Relaxed structures from a DFT study of these cases:
- a Si dangling bond (backed by three Si, a model of the Pb1 centre) with added OH near the interface of Si4O5N2 on Si(001)
- a Si dangling bond (backed by three Si, a model of the Pb1 centre) near the interface of Si4O5N2 on Si(001)

They can include metastable forms and reference structures, such as a clean host or a free molecule. Learned potentials proposed many of the starting structures, and made any amorphous part.

A periodic cell (H6N22O55Si154), relaxed in r2SCAN:
237
Lattice="11.5491 0 0 0 11.5491 0 -0.5436 -0.5228 28.8671" pbc="T T T"
O 10.879 7.268 0.166
O 0.402 11.323 0.32
O 3.303 11.276 0.331
Si 10.308 11.398 0.496
Si 2.201 3.566 0.648
Si 9.302 3.84 0.566
O 5.174 6.031 0.601
Si 4.946 11.24 0.624
Si 4.611 7.545 0.684
Si 5.201 3.291 0.82
Si 9.446 7.433 1.008
Si 2.308 7.661 1.105
Si 1.851 11.322 1.137
Si 9.565 1.781 1.8
O 5.656 8.095 1.805
Si 5.477 5.234 2.046
Si 1.781 5.547 2.004
Si 9.557 9.569 1.964
Si 5.484 1.459 2.123
Si 1.844 1.822 2.217
Si 9.367 5.505 2.236
Si 5.567 9.674 2.291
Si 1.829 9.452 2.491
Si 7.585 1.722 3.255
Si 11.358 1.859 3.402
Si 7.388 5.604 3.431
Si 11.4 5.559 3.424
Si 7.636 9.663 3.408
Si 3.642 5.576 3.494
Si 11.321 9.463 3.549
Si 3.699 1.731 3.624
Si 3.737 9.578 3.775
Si 7.496 3.647 4.739
Si 7.502 7.613 4.714
Si 7.592 -0.051 4.828
Si 11.357 -0.087 4.796
Si 11.35 7.493 4.821
Si 3.697 3.697 4.907
Si 11.377 3.703 4.855
Si 3.709 7.514 4.885
Si 3.665 -0.081 5.067
Si 9.407 7.532 6.148
Si 5.673 -0.106 6.238
Si 9.479 -0.09 6.208
Si 1.745 3.686 6.232
Si 5.64 3.678 6.215
Si 9.416 3.702 6.165
Si 1.737 7.537 6.187
Si 5.648 7.557 6.196
Si 1.676 -0.109 6.251
Si 9.419 5.629 7.547
Si 1.711 9.48 7.534
Si 9.446 9.485 7.513
Si 1.728 1.786 7.611
Si 5.631 1.781 7.606
Si 9.455 1.805 7.584
Si 1.747 5.631 7.577
Si 5.653 5.627 7.559
Si 5.621 9.489 7.556
Si 3.68 1.76 8.924
Si 3.699 5.637 8.917
Si 11.357 5.635 8.927
Si 3.65 9.502 8.871
Si 7.541 9.496 8.914
Si 11.36 9.491 8.904
Si 7.539 1.773 8.956
Si 11.37 1.787 8.962
Si 7.536 5.632 8.957
Si -0.172 -0.155 10.313
Si 3.66 -0.162 10.284
Si 7.525 -0.152 10.323
Si -0.171 3.703 10.299
Si 3.686 3.684 10.264
Si 7.524 3.69 10.29
Si -0.172 7.592 10.272
Si 3.662 7.602 10.253
Si 7.534 7.588 10.283
Si 1.774 3.665 11.64
Si 5.597 3.692 11.635
Si 9.442 3.651 11.624
Si 9.466 7.612 11.63
Si 5.584 7.666 11.61
Si 1.765 -0.165 11.688
Si 5.565 -0.154 11.663
Si 9.458 -0.148 11.684
Si 1.75 7.566 11.654
Si 9.483 5.622 12.846
Si 5.537 5.704 12.85
Si 5.562 1.763 13.019
Si 1.757 5.595 12.964
Si 1.748 1.761 13.062
Si 9.445 1.766 13.059
Si 1.805 9.468 13.079
Si 5.616 9.53 13.111
Si 9.45 9.501 13.075
Si 7.516 5.782 14.044
Si -0.212 5.444 14.251
Si 3.694 5.68 14.311
Si -0.182 1.713 14.443
Si 7.48 1.729 14.383
Si 3.675 1.817 14.44
Si -0.15 9.425 14.399
Si 3.714 9.465 14.528
Si 7.556 9.631 14.515
Si 7.326 3.864 15.285
Si -0.124 7.37 15.527
Si 7.527 7.556 15.591
Si 3.611 3.813 15.748
Si -0.183 -0.233 15.811
Si 3.736 -0.097 15.82
Si -0.264 3.618 15.837
Si 3.732 7.48 15.875
Si 7.621 -0.01 16.059
Si 9.065 3.862 16.746
Si 5.622 4.449 16.802
Si 9.486 7.091 16.771
Si 5.777 6.803 16.947
Si 1.683 6.884 16.929
Si 1.748 0.177 17.028
H 1.73 1.676 17.042
Si 1.703 4.376 17.067
Si 5.581 -0.041 17.317
N 9.283 5.434 17.404
Si 9.68 -0.036 17.476
O 8.302 2.766 17.782
O 1.366 7.851 18.229
O 5.363 10.111 18.217
O 6.039 3.957 18.35
N 5.651 1.345 18.435
N 9.772 7.636 18.413
O 10.242 1.126 18.526
O 6.274 6.978 18.507
O 9.47 10.238 18.462
Si 6.901 2.603 18.61
O 1.985 3.71 18.551
Si 9.698 6.006 18.939
Si 1.843 -0.054 19.363
O 11.132 5.437 19.443
Si 9.382 8.937 19.42
N 3.559 -0.105 19.622
O 3.411 8.667 19.569
Si 4.426 9.937 19.559
Si 1.801 8.375 19.688
Si 4.54 1.319 19.798
Si 7.132 7.058 19.883
Si 10.864 1.329 20.031
N 1.043 1.488 19.953
Si 1.924 3.037 20.03
N 7.795 8.661 20.013
O 7.405 2.32 20.113
N 8.478 5.915 20.113
N 1.18 9.991 20.055
N 3.484 2.524 20.575
O 1.349 7.099 20.675
O 7.556 -0.304 20.801
Si 0.44 5.696 20.804
O 10.365 9.028 20.763
O 5.41 9.7 20.821
O 10.589 -0.003 20.895
O 10.146 2.508 20.893
H 6.143 6.826 20.936
O 1.324 4.293 20.97
Si 7.016 9.741 21.07
Si 7.049 1.181 21.236
Si -0.113 10.202 21.174
N 5.369 1.156 21.35
Si 9.007 5.638 21.718
N 10.74 5.856 22.009
H 2.9 0.525 22.093
Si 3.881 1.613 22.079
O 8.613 4.154 22.225
Si 9.252 2.673 22.262
O 8.002 1.644 22.457
O 8.112 6.699 22.551
O 7.33 9.276 22.605
O 0.529 10.406 22.66
Si 7.249 7.82 23.317
O 5.663 7.426 23.356
O 10.176 2.454 23.561
O 3.953 2.049 23.651
H 1.251 4.737 23.688
Si 10.951 6.168 23.691
O 10.8 7.763 24.001
Si 1.001 10.911 24.152
H 7.083 4.392 24.319
N 0.852 5.457 24.276
O 3.248 8.092 24.279
O 2.513 -0.063 24.365
O 9.655 5.548 24.46
O 0.057 0.573 24.64
Si 4.721 7.507 24.668
Si 3.585 1.038 24.916
Si 10.48 1.683 24.946
N 7.848 7.752 24.922
N 0.873 9.482 25.084
N 7.115 4.955 25.158
O 4.6 6.021 25.348
Si 8.391 6.087 25.325
Si 10.89 8.758 25.288
O 4.914 0.261 25.418
O 9.791 9.936 25.388
Si 2.208 8.518 25.465
O 9.202 0.932 25.602
N 5.379 8.604 25.819
Si 1.342 5.528 25.924
O 10.985 2.804 25.982
Si 7.061 8.826 26.039
N 7.273 10.548 26.027
O 3.033 1.946 26.137
Si 5.734 5.142 26.15
O 1.834 7.071 26.144
Si 8.904 11.017 26.231
O 2.481 4.466 26.363
O 10.838 7.894 26.639
O 2.96 9.372 26.599
Si 5.928 -0.091 26.655
N 5.1 3.67 26.78
Si 3.406 3.288 27.005
N 0.018 5.269 26.998
N 8.87 6.143 26.951
Si 4.44 9.088 27.161
O 6.476 1.289 27.308
Si -0.39 3.632 27.352
O 6.283 6.037 27.401
Si 10.466 6.525 27.43
O 7.45 8.373 27.556
H 1.624 7.476 27.732
O 9.251 10.993 27.821
Si 6.083 2.754 27.92
Si 7.62 6.783 27.946
N 5.088 10.522 27.875
O 0.737 2.841 28.185
O 4.309 7.872 28.205
O 9.912 3.621 28.347
O 7.449 3.437 28.451
O 1.157 7.688 28.555
N 3.197 3.003 28.723

A periodic cell (H6N22O55Si154), relaxed in HSE06:
237
Lattice="11.5491 0 0 0 11.5491 0 -0.5436 -0.5228 28.8671" pbc="T T T"
O 10.871 7.249 0.166
O 0.393 11.326 0.349
O 3.295 11.276 0.354
Si 10.302 11.395 0.521
Si 9.299 3.823 0.573
O 5.174 6.034 0.627
Si 4.936 11.234 0.634
Si 2.198 3.569 0.663
Si 4.613 7.545 0.712
Si 5.182 3.294 0.828
Si 9.444 7.425 1.007
Si 2.311 7.646 1.134
Si 1.845 11.323 1.157
Si 9.566 1.776 1.823
O 5.653 8.094 1.833
Si 1.786 5.537 2.036
Si 9.558 9.559 1.978
Si 5.476 1.459 2.129
Si 5.471 5.23 2.064
Si 1.846 1.823 2.233
Si 9.368 5.497 2.238
Si 5.562 9.673 2.308
Si 1.825 9.449 2.503
Si 7.58 1.718 3.265
Si 11.359 1.858 3.418
Si 7.39 5.595 3.441
Si 11.396 5.554 3.438
Si 7.635 9.658 3.418
Si 3.644 5.572 3.517
Si 3.7 1.728 3.638
Si 11.318 9.457 3.563
Si 3.733 9.576 3.788
Si 7.495 3.639 4.749
Si 7.502 7.607 4.72
Si 7.591 -0.056 4.836
Si 11.349 7.487 4.833
Si 11.356 11.459 4.805
Si 3.699 3.691 4.922
Si 11.376 3.7 4.869
Si 3.708 7.512 4.899
Si 3.663 -0.083 5.08
Si 5.674 -0.111 6.246
Si 9.478 -0.093 6.215
Si 1.745 3.683 6.242
Si 5.643 3.672 6.227
Si 9.413 3.696 6.174
Si 1.735 7.532 6.197
Si 9.405 7.527 6.156
Si 5.649 7.553 6.204
Si 1.673 -0.113 6.26
Si 1.711 9.476 7.54
Si 9.445 9.481 7.518
Si 1.726 1.781 7.618
Si 5.632 1.775 7.614
Si 9.455 1.8 7.591
Si 1.747 5.627 7.585
Si 5.653 5.624 7.566
Si 9.418 5.624 7.553
Si 5.622 9.485 7.562
Si 3.68 1.755 8.928
Si 3.7 5.633 8.922
Si 11.356 5.632 8.932
Si 3.65 9.498 8.874
Si 7.542 9.493 8.919
Si 11.359 9.489 8.908
Si 7.54 1.767 8.962
Si 11.369 1.783 8.968
Si 7.536 5.629 8.963
Si -0.172 -0.159 10.316
Si 3.66 -0.167 10.288
Si 7.526 -0.158 10.328
Si -0.171 3.699 10.301
Si 3.686 3.679 10.265
Si 7.525 3.686 10.291
Si -0.172 7.59 10.274
Si 3.661 7.599 10.256
Si 7.534 7.585 10.286
Si 9.442 3.648 11.624
Si 1.774 3.663 11.639
Si 5.598 3.686 11.633
Si 9.466 7.612 11.631
Si 5.583 7.665 11.609
Si 1.765 -0.168 11.69
Si 5.565 -0.159 11.665
Si 9.459 -0.152 11.687
Si 1.748 7.564 11.655
Si 9.486 5.619 12.841
Si 5.536 5.698 12.842
Si 5.563 1.76 13.017
Si 1.758 5.593 12.962
Si 1.748 1.759 13.06
Si 9.446 1.764 13.058
Si 1.804 9.464 13.08
Si 5.615 9.525 13.112
Si 9.45 9.498 13.077
Si 7.515 5.778 14.031
Si -0.21 5.443 14.248
Si 3.697 5.675 14.303
Si -0.182 1.715 14.44
Si 7.48 1.726 14.379
Si 3.675 1.814 14.435
Si -0.151 9.424 14.399
Si 3.713 9.459 14.526
Si 7.555 9.629 14.514
Si 7.328 3.864 15.275
Si -0.124 7.366 15.527
Si 7.528 7.547 15.578
Si 3.612 3.811 15.738
Si -0.186 -0.23 15.805
Si 3.731 -0.099 15.813
Si -0.265 3.621 15.83
Si 3.739 7.469 15.864
Si 7.616 -0.01 16.056
Si 9.062 3.863 16.741
Si 5.622 4.447 16.787
Si 9.482 7.08 16.764
Si 5.784 6.797 16.94
Si 1.691 6.876 16.918
Si 1.745 0.191 17.017
H 1.728 1.691 17.011
Si 1.704 4.372 17.056
Si 5.57 -0.036 17.313
N 9.284 5.43 17.406
Si 9.676 -0.034 17.471
O 8.291 2.76 17.762
O 1.391 7.837 18.222
O 5.353 10.12 18.212
O 6.033 3.949 18.332
N 5.639 1.349 18.425
N 9.755 7.636 18.401
O 9.465 10.235 18.445
O 10.235 1.119 18.529
O 1.98 3.71 18.541
O 6.287 6.979 18.496
Si 6.893 2.598 18.595
Si 9.691 6.013 18.939
Si 1.841 -0.048 19.352
O 11.124 5.453 19.448
Si 9.38 8.941 19.409
N 3.555 -0.098 19.612
O 3.416 8.673 19.571
Si 4.423 9.947 19.556
Si 1.81 8.374 19.679
Si 4.533 1.326 19.789
N 1.04 1.491 19.941
Si 7.135 7.068 19.876
Si 10.864 1.321 20.03
Si 1.918 3.042 20.02
N 7.796 8.671 20.011
N 1.186 9.992 20.037
O 7.4 2.311 20.095
N 8.478 5.928 20.116
N 3.475 2.524 20.57
O 1.351 7.105 20.669
O 10.374 9.029 20.74
O 7.55 -0.302 20.82
Si 0.438 5.707 20.802
O 5.409 9.711 20.813
O 10.605 -0.012 20.892
O 10.146 2.486 20.906
H 6.139 6.841 20.925
O 1.318 4.302 20.957
Si 7.012 9.743 21.072
Si 7.04 1.187 21.228
Si -0.101 10.194 21.161
N 5.361 1.167 21.335
Si 9.008 5.646 21.719
N 10.741 5.872 22.011
H 2.898 0.518 22.083
Si 3.874 1.61 22.07
O 8.63 4.155 22.215
Si 9.246 2.668 22.266
O 7.98 1.663 22.45
O 8.096 6.692 22.552
O 7.314 9.264 22.602
O 0.541 10.385 22.648
Si 7.233 7.813 23.317
O 5.648 7.422 23.363
O 3.954 2.035 23.643
O 10.147 2.437 23.578
H 1.265 4.769 23.676
Si 10.942 6.173 23.696
O 10.788 7.763 24.017
Si 0.998 10.896 24.143
H 7.079 4.386 24.33
N 0.837 5.455 24.282
O 3.243 8.078 24.296
O 2.501 -0.057 24.36
O 9.641 5.553 24.452
O 0.038 0.547 24.618
Si 4.717 7.499 24.681
Si 3.581 1.034 24.912
N 7.828 7.749 24.923
Si 10.473 1.66 24.952
N 0.873 9.472 25.084
N 7.112 4.951 25.165
Si 8.382 6.09 25.323
Si 10.89 8.751 25.305
O 4.901 0.246 25.423
O 4.606 6.015 25.359
O 9.784 9.917 25.431
Si 2.202 8.5 25.477
O 9.205 0.911 25.625
N 5.369 8.598 25.833
Si 1.33 5.516 25.927
O 10.999 2.769 25.991
Si 7.049 8.821 26.046
N 7.264 10.543 26.046
O 3.042 1.948 26.131
Si 5.737 5.138 26.161
O 1.827 7.054 26.154
Si 8.897 11.003 26.262
O 2.47 4.457 26.364
O 10.855 7.879 26.649
O 2.951 9.347 26.616
Si 5.91 -0.1 26.663
N 5.096 3.671 26.793
N 8.869 6.149 26.945
Si 3.402 3.288 27.007
N 0.003 5.248 26.994
Si 4.432 9.078 27.178
O 6.446 1.282 27.315
Si -0.402 3.612 27.354
O 6.289 6.025 27.412
Si 10.464 6.512 27.432
O 7.444 8.365 27.557
H 1.632 7.439 27.755
Si 6.066 2.746 27.933
Si 7.624 6.78 27.944
N 5.073 10.515 27.885
O 9.237 10.987 27.851
O 0.715 2.846 28.218
O 4.31 7.875 28.236
O 9.883 3.593 28.325
O 7.43 3.407 28.487
O 1.158 7.631 28.574
N 3.185 3.007 28.725
